Relaxed structures from a DFT study of the gas-phase addition RuO4 + HCHO → RuO2(HCOO)(OH)

They can include metastable forms and fragments. Learned potentials proposed many of the starting structures.

A free molecule (1 C, 2 H, 5 O and 1 Ru atoms, singlet), relaxed in ωB97X-D3(BJ):
9
pbc="F F F"
Ru -0.529 -0.147 -0.97
O 1.014 -0.119 -2
H 1.774 0.007 -1.407
O -1.111 -1.683 -0.962
O -1.361 1.238 -1.262
O -1.179 0.094 1.843
C 0.01 0.178 1.705
H 0.735 0.325 2.531
O 0.645 0.108 0.522
